Relaxed point defects in LiNbO3 (R-3)

Each is one defect in a periodic cell, named by the atoms that it adds and removes. Nearby atoms may have rearranged, and its site needn't be the most stable one. Unless it was free, the lattice is the bulk crystal's, which may come from another functional.

Li in place of one Nb atom (Li17Nb15O48, charge -4), loosely relaxed in HSE06:
80
Lattice="-5.209 -9.0223 0 -10.4181 0 0 -5.209 -3.0074 -9.4789" pbc="T T T"
Nb -10.307 -8.767 -9.171
Nb -12.847 -4.732 -9.178
Nb -8.09 -4.55 -9.175
Nb -15.624 -9.02 -9.102
O -12.057 -9.144 -8.451
O -12.298 -3.03 -8.456
O -9.39 -10.372 -8.429
O -6.888 -5.873 -8.448
O -14.699 -4.711 -8.434
O -7.158 -2.954 -8.429
O -14.572 -10.37 -8.294
O -17.315 -9.262 -8.292
O -14.983 -7.434 -8.289
O -9.575 -7.513 -8.135
O -12.139 -6 -8.143
O -9.546 -4.537 -8.142
Li -5.179 -3.02 -7.515
Li -13.018 -7.644 -7.404
Li -7.73 -7.429 -7.377
Li -10.518 -2.965 -7.413
Li -10.429 -6.023 -6.986
Li -13.068 -10.637 -6.769
Li -18.285 -10.42 -6.766
Li -15.526 -6.038 -6.745
O -11.212 -10.561 -5.978
O -6.071 -4.439 -5.963
O -13.951 -3.051 -5.978
O -16.268 -10.612 -5.852
O -13.925 -8.791 -5.856
O -16.668 -7.671 -5.849
O -8.759 -8.907 -5.705
O -11.454 -7.684 -5.728
O -8.437 -6.088 -5.729
O -13.746 -6.002 -5.705
O -11.341 -4.281 -5.729
O -8.73 -3.141 -5.705
Nb -10.505 -9.239 -4.959
Nb -15.618 -9.028 -5.048
Nb -7.578 -4.489 -4.956
Nb -13.162 -4.327 -4.959
Li -5.202 -3.004 -4.954
Nb -7.902 -7.519 -4.382
Nb -12.962 -7.442 -4.388
Nb -10.373 -3.101 -4.391
O -12.047 -8.929 -3.568
O -6.789 -8.899 -3.623
O -14.715 -7.721 -3.624
O -7.075 -5.981 -3.562
O -12.117 -3.148 -3.566
O -9.734 -1.445 -3.626
O -9.531 -7.702 -3.5
O -12.314 -5.939 -3.503
O -9.399 -4.418 -3.505
O -4.167 -4.228 -3.509
O -6.791 -3.3 -3.499
O -4.669 -1.504 -3.517
Li -5.221 -6.153 -2.68
Li -2.459 -1.46 -2.683
Li -7.919 -1.44 -2.696
Li -10.412 -6.021 -2.617
Nb -5.208 -3.011 -2.23
Li -15.62 -9.02 -2.061
Li -10.423 -8.877 -1.991
Li -12.885 -4.567 -1.988
Li -7.943 -4.592 -1.993
O -13.742 -9.076 -1.187
O -6.095 -7.37 -1.183
O -5.792 -4.574 -1.23
O -3.553 -2.739 -1.233
O -6.262 -1.709 -1.235
O -11.408 -1.599 -1.184
O -8.571 -9.08 -1.087
O -11.33 -7.309 -1.056
O -8.829 -6.157 -1.052
O -13.996 -6.081 -1.089
O -8.685 -2.88 -1.087
O -11.079 -4.566 -1.049
Nb -13.081 -7.599 -0.295
Nb -7.707 -7.534 -0.292
Nb -10.456 -2.905 -0.286
